Relaxed surfaces of GeI2 (P-3m1)

Miller indices refer to the conventional cell with roughly a = 4.2 Å, c = 20.6 Å. A slab's termination, or an adsorbate's site, needn't be the most stable one. Unless it was free, the lattice is the bulk crystal's, which may come from another functional.

A (0001) slab (3 Ge and 6 I atoms), relaxed in r2SCAN+rVV10:
9
Lattice="4.2211 0 0 -2.1106 3.6556 0 0 0 31.601" pbc="T T F"
I 2.111 1.219 7.14
Ge 0 2.437 8.89
I 0 0 10.64
I 2.111 1.219 14.05
Ge 0 0 15.801
I 0 2.437 17.551
I 0 0 20.961
Ge 2.111 1.219 22.711
I 0 2.437 24.461

A (01-15) slab (12 Ge and 24 I atoms), relaxed in r2SCAN+rVV10:
36
Lattice="4.2211 0 0 -2.1106 27.6614 0 0 0 26.6671" pbc="T T F"
I 0 11.893 7.093
I 2.111 2.478 7.207
I 2.111 22.685 8.949
Ge 2.111 11.469 8.996
Ge 0 2.121 9.122
Ge 0 20.329 9.294
I 2.111 18.369 9.37
I 2.111 14.092 9.839
I 0 4.764 9.899
I 0 10.735 11.263
I 2.111 1.449 11.411
Ge 2.111 22.996 11.73
I 0 25.032 11.685
Ge 0 13.428 12.028
I 0 20.725 12.013
Ge 2.111 4.169 12.118
I 2.111 7.344 12.629
I 0 16.597 12.556
I 2.111 13.07 14.038
I 0 3.817 14.111
Ge 2.111 16.245 14.549
Ge 0 6.986 14.639
I 2.111 27.352 14.654
Ge 0 25.08 14.937
I 2.111 23.044 14.982
I 2.111 18.966 15.256
I 0 9.68 15.404
I 2.111 6.323 16.828
I 0 15.65 16.768
I 2.111 2.046 17.297
Ge 0 0.086 17.373
Ge 0 18.294 17.546
Ge 2.111 8.946 17.671
I 0 25.391 17.718
I 2.111 17.937 19.461
I 0 8.521 19.574

A (01-14) slab (12 Ge and 24 I atoms), relaxed in r2SCAN+rVV10:
36
Lattice="4.2211 0 0 0 25.3945 0 0 0 29.2585" pbc="T T F"
I 0 12.782 7.089
Ge 2.111 12.213 8.95
I 0 5.862 9.22
I 2.111 14.759 10.009
I 2.111 19.124 10.078
I 2.111 23.459 10.128
Ge 0 21.08 10.22
Ge 2.111 5.225 11.067
I 0 11.281 11.151
Ge 0 13.909 12.137
I 2.111 7.739 12.18
Ge 2.111 23.475 12.927
I 0 17.004 13.017
I 0 21.182 12.968
I 0 0.111 13.096
I 0 4.246 13.247
I 2.111 13.354 14.092
Ge 0 6.857 14.296
Ge 2.111 16.432 14.962
I 0 9.936 15.166
I 2.111 19.044 16.012
I 2.111 6.286 16.241
I 2.111 23.178 16.163
I 2.111 2.107 16.291
Ge 0 25.209 16.332
Ge 2.111 9.381 17.121
I 0 15.551 17.078
I 2.111 12.009 18.108
Ge 0 18.065 18.192
Ge 2.111 2.21 19.038
I 0 25.225 19.131
I 0 4.166 19.181
I 0 8.53 19.25
I 2.111 17.428 20.039
Ge 0 11.076 20.309
I 2.111 10.507 22.17

A (11-23) slab (18 Ge and 36 I atoms), relaxed in r2SCAN+rVV10:
54
Lattice="7.3112 0 0 3.6556 21.7061 0 0 0 25.4009" pbc="T T F"
I 7.39 5.069 7.096
I 8.507 12.321 7.101
I 4.865 19.521 7.11
Ge 4.907 6.659 7.769
Ge 6.075 13.913 7.774
Ge 7.331 21.137 7.766
I 6.134 1.096 8.153
I 2.465 8.34 8.163
I 3.582 15.589 8.17
I 3.754 4.456 8.933
I 4.904 11.715 8.919
I 8.48 18.938 8.932
Ge 1.266 6.133 9.352
Ge 2.411 13.392 9.358
Ge 3.667 20.606 9.355
I 2.504 0.536 9.984
I 6.078 7.75 9.993
I 7.227 15 10.014
I 7.369 3.697 11.24
I 8.491 10.941 11.259
I 4.866 18.176 11.255
Ge 4.915 5.338 11.866
Ge 6.06 12.589 11.874
Ge 7.307 19.813 11.864
I 2.478 7.034 12.307
I 3.604 14.287 12.303
I 9.763 21.515 12.316
I 3.708 3.11 13.098
I 4.834 10.363 13.094
I 8.515 17.588 13.084
Ge 1.251 4.808 13.527
Ge 2.397 12.058 13.535
Ge 3.66 19.29 13.537
I 6.132 6.455 14.141
I 6.101 20.926 14.146
I 7.253 13.7 14.161
I 7.395 2.397 15.387
I 8.545 9.647 15.408
I 4.807 16.861 15.417
Ge 4.901 4.004 16.043
Ge 6.045 11.263 16.049
Ge 7.3 18.497 16.046
I 2.408 5.681 16.482
I 3.557 12.94 16.467
I 9.798 20.164 16.469
I 3.729 1.807 17.231
I 4.847 9.057 17.238
I 8.489 16.3 17.248
Ge 1.236 3.484 17.627
Ge 2.404 10.738 17.631
Ge 3.636 17.966 17.635
I 6.116 5.076 18.3
I 7.233 12.328 18.305
I 6.102 19.582 18.291

A (01-16) slab (15 Ge and 30 I atoms), relaxed in r2SCAN+rVV10:
45
Lattice="4.2211 0 0 0 30.2018 0 0 0 30.2099" pbc="T T F"
I 2.111 6.935 7.15
I 2.111 18.894 8.765
Ge 0 6.711 9.091
I 0 9.423 9.644
I 0 29.711 9.639
Ge 2.111 27.436 10.228
I 0 25.497 10.534
Ge 0 18.618 10.7
I 0 21.321 11.304
I 2.111 6.247 11.403
Ge 2.111 9.05 11.854
I 2.111 2.158 12.115
I 2.111 12.163 12.146
Ge 0 0.104 12.424
I 2.111 28.113 12.914
I 2.111 18.098 12.998
Ge 2.111 20.895 13.505
I 0 8.846 13.917
I 2.111 23.976 13.864
Ge 0 11.868 14.256
I 0 14.85 14.639
I 0 4.742 14.72
Ge 2.111 2.655 15.105
I 0 0.568 15.49
I 0 20.661 15.571
Ge 0 23.643 15.954
I 2.111 11.535 16.346
I 0 26.666 16.293
Ge 2.111 14.617 16.705
I 2.111 17.414 17.211
I 2.111 7.399 17.296
Ge 0 5.206 17.785
I 2.111 3.152 18.095
I 2.111 23.348 18.064
Ge 2.111 26.462 18.355
I 2.111 29.265 18.807
I 0 14.191 18.906
Ge 0 16.893 19.51
I 0 10.015 19.676
Ge 2.111 8.075 19.982
I 0 5.8 20.571
I 0 26.089 20.566
Ge 0 28.801 21.119
I 2.111 16.618 21.445
I 2.111 28.576 23.06

A (0 1 -1 11) slab (21 Ge and 42 I atoms), relaxed in r2SCAN+rVV10:
63
Lattice="4.2211 0 0 -2.1106 45.2554 0 0 0 28.589" pbc="T T F"
I 0 7.075 7.161
I 0 37.374 7.269
I 2.111 24.513 8.126
I 2.111 10.206 8.782
I 2.111 40.467 8.966
Ge 2.111 7.457 9.075
Ge 2.111 37.711 9.193
Ge 0 22.48 9.327
I 0 27.744 9.777
I 2.111 20.702 10.152
I 0 13.608 10.401
Ge 2.111 25.859 10.618
I 0 43.814 10.597
Ge 0 10.504 11.021
Ge 0 40.726 11.202
I 0 7.707 11.429
I 0 37.917 11.544
I 2.111 30.975 11.592
I 0 23.879 11.714
I 2.111 16.882 12.062
I 0 1.827 12.278
Ge 2.111 13.951 12.469
Ge 0 29.037 12.563
Ge 2.111 44.146 12.677
I 2.111 10.928 13.031
I 2.111 41.118 13.23
I 0 34.185 13.356
I 2.111 27.152 13.471
I 0 20.128 13.777
I 2.111 5.059 13.969
Ge 0 17.161 14.186
Ge 2.111 32.263 14.294
Ge 2.111 2.109 14.403
I 0 14.211 14.62
I 0 44.397 14.812
I 2.111 37.373 15.118
I 0 30.34 15.233
I 2.111 23.407 15.358
I 0 8.342 15.558
Ge 2.111 20.379 15.912
Ge 0 35.488 16.026
Ge 0 5.319 16.12
I 2.111 17.443 16.31
I 0 2.388 16.527
I 0 40.646 16.875
I 0 26.608 17.045
I 2.111 33.551 16.997
I 2.111 11.563 17.16
Ge 0 23.799 17.387
Ge 2.111 8.765 17.568
I 0 20.712 17.992
Ge 2.111 38.667 17.971
I 2.111 5.662 18.188
I 2.111 43.823 18.437
I 0 36.781 18.812
Ge 0 42.045 19.262
Ge 2.111 26.814 19.396
Ge 0 11.812 19.514
I 2.111 24.058 19.623
I 0 9.063 19.807
I 2.111 40.012 20.463
I 0 27.151 21.32
I 2.111 12.195 21.428

A (21-30) slab (24 Ge and 48 I atoms), relaxed in r2SCAN+rVV10:
72
Lattice="11.1681 0 0 0 20.7621 0 0 0 25.7941" pbc="T T F"
I 2.315 8.741 7.195
I 4.719 19.073 7.633
Ge 4.843 6.824 7.806
I 7.226 5.247 8.016
I 7.08 15.598 8.051
Ge 7.225 0.158 8.279
I 9.616 1.802 8.545
I 9.594 8.66 8.481
Ge 9.58 13.762 8.728
Ge 0.809 7.272 8.887
I 0.81 19.105 8.911
I 0.821 12.165 8.982
I 3.329 5.145 9.331
Ge 3.193 20.508 9.345
I 3.171 15.598 9.374
I 5.554 8.625 9.78
Ge 5.553 14.191 9.792
I 5.732 1.785 9.861
Ge 8.086 6.876 10.21
I 7.982 19.107 10.213
I 8.076 12.106 10.281
Ge 10.471 0.116 10.659
I 10.32 15.573 10.675
I 10.306 5.156 10.91
Ge 1.672 13.828 11.088
I 1.51 8.666 11.226
I 1.54 1.831 11.412
I 3.892 19.05 11.641
I 3.904 12.093 11.831
Ge 4.157 6.811 11.898
I 6.276 15.621 12.102
I 6.363 5.141 12.205
Ge 6.531 0.091 12.341
I 8.807 8.658 12.647
I 8.747 1.764 12.731
Ge 8.916 13.765 12.811
Ge 11.027 6.997 12.983
I 11.136 12.104 13.147
I 0.028 18.998 13.064
Ge 2.244 20.672 13.453
I 2.412 15.621 13.589
I 2.499 5.141 13.692
Ge 4.618 13.951 13.897
I 4.871 8.669 13.963
I 4.883 1.712 14.153
I 7.235 18.931 14.382
I 7.265 12.096 14.568
Ge 7.103 6.934 14.706
I 9.637 15.607 14.884
I 9.623 5.189 15.119
Ge 9.472 20.646 15.135
I 0.699 8.656 15.513
I 0.793 1.655 15.582
Ge 0.689 13.887 15.584
I 3.043 18.977 15.934
Ge 3.222 6.571 16.002
I 3.221 12.137 16.014
Ge 5.582 0.254 16.449
I 5.603 5.164 16.42
I 5.446 15.617 16.463
I 7.953 8.597 16.812
I 7.965 1.658 16.884
Ge 7.966 13.491 16.907
Ge 10.363 7 17.066
I 10.327 18.96 17.249
I 10.349 12.102 17.313
Ge 1.55 20.604 17.515
I 1.695 5.165 17.743
I 1.549 15.515 17.778
Ge 3.932 13.938 17.988
I 4.056 1.689 18.161
I 6.46 12.022 18.599
